Relaxed crystal structures

Ba8Al10O5(BO3)12 (P-1), relaxed in r2SCAN:
{"group": "P-1", "cell": {"a": 9.255, "b": 9.822, "c": 11.108, "alpha": 76.17, "beta": 73.36, "gamma": 78.03}, "sites": [["Ba", "2i", 0.2761, 0.4483, 0.8558], ["Ba", "2i", 0.2891, 0.5566, 0.443], ["Ba", "2i", 0.2897, 0.072, 0.4465], ["Ba", "2i", 0.3041, 0.9252, 0.8475], ["Al", "2i", 0.048, 0.1606, 0.0074], ["Al", "2i", 0.0797, 0.292, 0.7067], ["Al", "2i", 0.084, 0.7888, 0.7035], ["Al", "2i", 0.3696, 0.8631, 0.2045], ["Al", "2i", 0.3973, 0.3659, 0.1866], ["B", "2i", 0.0605, 0.9244, 0.3369], ["B", "2i", 0.0685, 0.4259, 0.3344], ["B", "2i", 0.3194, 0.1511, 0.0915], ["B", "2i", 0.3822, 0.6585, 0.0601], ["B", "2i", 0.401, 0.2154, 0.6562], ["B", "2i", 0.4036, 0.7153, 0.6449], ["O", "1a", 0, 0, 0], ["O", "2i", 0.0345, 0.562, 0.3594], ["O", "2i", 0.0372, 0.0622, 0.3529], ["O", "2i", 0.0531, 0.6354, 0.6663], ["O", "2i", 0.0594, 0.1353, 0.6658], ["O", "2i", 0.0592, 0.2857, 0.8665], ["O", "2i", 0.0747, 0.7685, 0.8643], ["O", "2i", 0.2041, 0.8473, 0.3303], ["O", "2i", 0.2139, 0.3567, 0.3209], ["O", "2i", 0.2407, 0.1173, 0.0184], ["O", "2i", 0.2741, 0.3138, 0.6345], ["O", "2i", 0.2757, 0.8153, 0.6272], ["O", "2i", 0.3243, 0.2899, 0.0886], ["O", "2i", 0.3623, 0.7981, 0.0748], ["O", "2i", 0.3813, 0.554, 0.1673], ["O", "2i", 0.3952, 0.0429, 0.1674], ["O", "2i", 0.4039, 0.6352, 0.939], ["O", "2i", 0.4217, 0.5838, 0.6214], ["O", "2i", 0.4371, 0.0916, 0.6162], ["O", "2i", 0.483, 0.2481, 0.7309], ["O", "2i", 0.4957, 0.2475, 0.3012]]}

KAl11O16F2 (R-3m), relaxed in r2SCAN:
{"group": "R-3m", "cell": {"a": 5.595, "c": 35.522}, "sites": [["K", "3b", 0, 0, 0.5], ["Al", "18h", 0.1674, 0.3348, 0.068], ["Al", "6c", "2/3", "1/3", 0.0155], ["Al", "6c", "2/3", "1/3", 0.111], ["Al", "3a", 0, 0, 0], ["O", "18h", 0.8425, 0.685, 0.0316], ["O", "18h", 0.4974, 0.9948, 0.0929], ["O", "6c", "1/3", "2/3", 0.0355], ["O", "6c", 0, 0, 0.0894], ["F", "6c", "2/3", "1/3", 0.1582]]}

KAl11O16(OH)2 (R-3m), relaxed in r2SCAN:
{"group": "R-3m", "cell": {"a": 5.596, "c": 34.822}, "sites": [["K", "3a", 0, 0, 0], ["Al", "3b", 0, 0, 0.5], ["Al", "6c", 0, 0, 0.1832], ["Al", "6c", 0, 0, 0.2813], ["Al", "18h", 0.1652, 0.8348, 0.0976], ["O", "6c", 0, 0, 0.1311], ["O", "6c", 0, 0, 0.3293], ["O", "6c", 0, 0, 0.4082], ["O", "18h", 0.1566, 0.8434, 0.4677], ["O", "18h", 0.1648, 0.8352, 0.9275], ["H", "6c", 0, 0, 0.357]]}

Na2MgAl10O16F2 (P3m1), relaxed in r2SCAN:
{"group": "P3m1", "cell": {"a": 5.632, "c": 12.871}, "sites": [["Na", "1b", "1/3", "2/3", 0.386], ["Na", "1c", "2/3", "1/3", 0.5963], ["Mg", "1c", "2/3", "1/3", 0.0369], ["Al", "1b", "1/3", "2/3", 0.9539], ["Al", "1a", 0, 0, -0.0007], ["Al", "3d", 0.1631, 0.8369, 0.1797], ["Al", "3d", 0.8322, 0.1678, 0.8082], ["Al", "1c", "2/3", "1/3", 0.294], ["Al", "1b", "1/3", "2/3", 0.6886], ["O", "3d", 0.8508, 0.1492, 0.0878], ["O", "3d", 0.1581, 0.8419, 0.9056], ["O", "3d", 0.4951, 0.5049, 0.2531], ["O", "3d", 0.5034, 0.4966, 0.7314], ["O", "1b", "1/3", "2/3", 0.093], ["O", "1c", "2/3", "1/3", 0.884], ["O", "1a", 0, 0, 0.2518], ["O", "1a", 0, 0, 0.746], ["F", "1c", "2/3", "1/3", 0.4283], ["F", "1b", "1/3", "2/3", 0.5552]]}

Na4Mg2Al20O33F2 (R-3m), relaxed in r2SCAN:
{"group": "R-3m", "cell": {"a": 5.634, "c": 72.207}, "sites": [["Na", "6c", 0, 0, 0.148], ["Na", "6c", "2/3", "1/3", 0.0064], ["Mg", "6c", "2/3", "1/3", 0.0858], ["Al", "6c", 0, 0, 0.0706], ["Al", "6c", "1/3", "2/3", 0.0789], ["Al", "18h", 0.1703, 0.8297, 0.111], ["Al", "18h", 0.5017, 0.4983, 0.0449], ["Al", "6c", "2/3", "1/3", 0.1314], ["Al", "6c", 0, 0, 0.0235], ["O", "3a", 0, 0, 0], ["O", "18h", 0.4823, 0.5177, 0.0946], ["O", "18h", 0.176, 0.824, 0.062], ["O", "18h", 0.8382, 0.1618, 0.124], ["O", "18h", 0.8291, 0.1709, 0.0314], ["O", "6c", 0, 0, 0.0954], ["O", "6c", "2/3", "1/3", 0.0586], ["O", "6c", "1/3", "2/3", 0.1238], ["O", "6c", "1/3", "2/3", 0.033], ["F", "6c", "2/3", "1/3", 0.1552]]}

Na2Mg5Al18O32F2 (R-3m), relaxed in r2SCAN:
{"group": "R-3m", "cell": {"a": 5.679, "c": 66.54}, "sites": [["Na", "6c", "2/3", "1/3", 0.1462], ["Mg", "3a", 0, 0, 0], ["Mg", "6c", "2/3", "1/3", 0.0625], ["Mg", "6c", 0, 0, 0.0792], ["Al", "6c", "2/3", "1/3", 0.0098], ["Al", "18h", 0.1674, 0.8326, 0.0353], ["Al", "6c", "1/3", "2/3", 0.0707], ["Al", "18h", 0.4984, 0.5016, 0.106], ["Al", "6c", 0, 0, 0.1287], ["O", "18h", 0.8381, 0.1619, 0.0187], ["O", "6c", "1/3", "2/3", 0.0176], ["O", "18h", 0.4818, 0.5182, 0.0506], ["O", "6c", 0, 0, 0.0486], ["O", "18h", 0.1849, 0.8151, 0.0873], ["O", "6c", "2/3", "1/3", 0.0912], ["O", "18h", 0.8307, 0.1693, 0.1204], ["O", "6c", "1/3", "2/3", 0.1191], ["F", "6c", 0, 0, 0.1546]]}

BaMg3Al2Si2O10F2 (P-1), relaxed in r2SCAN:
{"group": "P-1", "cell": {"a": 5.32, "b": 5.328, "c": 10.112, "alpha": 95.24, "beta": 94.87, "gamma": 120.09}, "sites": [["Ba", "1a", 0, 0, 0], ["Mg", "1h", 0.5, 0.5, 0.5], ["Mg", "2i", 0.1649, 0.8251, 0.5004], ["Si", "2i", 0.4078, 0.744, 0.2204], ["Al", "2i", 0.7403, 0.4111, 0.2258], ["O", "2i", 0.4864, 0.5023, 0.1587], ["O", "2i", 0.607, 0.0434, 0.1586], ["O", "2i", 0.0659, 0.6228, 0.1603], ["O", "2i", 0.4651, 0.8001, 0.3839], ["O", "2i", 0.7934, 0.4653, 0.398], ["F", "2i", 0.1348, 0.1264, 0.4002]]}

Na2Mg5Al18O32F2 (R3m), relaxed in r2SCAN:
{"group": "R3m", "cell": {"a": 5.681, "c": 66.612}, "sites": [["Al", "3a", 0, 0, 0], ["Mg", "3a", "2/3", "1/3", 0.0085], ["Al", "3a", "1/3", "2/3", 0.9902], ["O", "9b", 0.852, 0.148, 0.0172], ["O", "9b", 0.157, 0.843, 0.9816], ["O", "3a", "1/3", "2/3", 0.0169], ["O", "3a", "2/3", "1/3", 0.9791], ["Al", "9b", 0.1651, 0.8349, 0.0344], ["Al", "9b", 0.8302, 0.1698, 0.9637], ["O", "9b", 0.4828, 0.5172, 0.0493], ["O", "9b", 0.5158, 0.4842, 0.9481], ["O", "3a", 0, 0, 0.0486], ["O", "3a", 0, 0, 0.9508], ["Mg", "3a", "2/3", "1/3", 0.0614], ["Mg", "3a", "1/3", "2/3", 0.9359], ["Al", "3a", "1/3", "2/3", 0.0695], ["Al", "3a", "2/3", "1/3", 0.928], ["Mg", "3a", 0, 0, 0.0785], ["Mg", "3a", 0, 0, 0.9199], ["O", "9b", 0.1854, 0.8146, 0.0863], ["O", "9b", 0.8153, 0.1847, 0.9115], ["O", "3a", "2/3", "1/3", 0.0901], ["O", "3a", "1/3", "2/3", 0.9074], ["Al", "9b", 0.4982, 0.5018, 0.1049], ["Al", "9b", 0.5014, 0.4986, 0.8927], ["O", "9b", 0.8308, 0.1692, 0.1193], ["O", "9b", 0.1692, 0.8308, 0.8784], ["O", "3a", "1/3", "2/3", 0.1181], ["O", "3a", "2/3", "1/3", 0.8797], ["Al", "3a", 0, 0, 0.1276], ["Al", "3a", 0, 0, 0.87], ["Na", "3a", "2/3", "1/3", 0.1449], ["Na", "3a", "1/3", "2/3", 0.8525], ["F", "3a", 0, 0, 0.1534], ["F", "3a", 0, 0, 0.8442]]}

Na2Mg5Al18O32F2 (C2/m), relaxed in r2SCAN:
{"group": "C2/m", "cell": {"a": 9.885, "b": 5.665, "c": 20.292, "beta": 91.69}, "sites": [["Na", "4i", 0.6548, 0, 0.486], ["Mg", "2a", 0, 0, 0], ["Mg", "4i", 0.6776, 0, 0.204], ["Mg", "4i", 0.0142, 0, 0.2612], ["Al", "4i", 0.6686, 0, 0.0322], ["Al", "4i", 0.1733, 0, 0.1158], ["Al", "8j", 0.9225, 0.251, 0.1157], ["Al", "4i", 0.3453, 0, 0.2315], ["Al", "4i", 0.5165, 0, 0.3466], ["Al", "8j", 0.7667, 0.2521, 0.3471], ["Al", "4i", 0.0149, 0, 0.424], ["O", "4i", 0.8416, 0, 0.0613], ["O", "8j", 0.0842, 0.2431, 0.0616], ["O", "4i", 0.3365, 0, 0.0576], ["O", "4i", 0.4903, 0, 0.1661], ["O", "8j", 0.7684, 0.2769, 0.1655], ["O", "4i", 0.0089, 0, 0.1598], ["O", "4i", 0.2011, 0, 0.2856], ["O", "8j", 0.921, 0.2773, 0.2869], ["O", "4i", 0.6811, 0, 0.2979], ["O", "4i", 0.8454, 0, 0.3958], ["O", "8j", 0.1043, 0.2465, 0.3917], ["O", "4i", 0.3536, 0, 0.3923], ["F", "4h", 0, 0.197, 0.5]]}
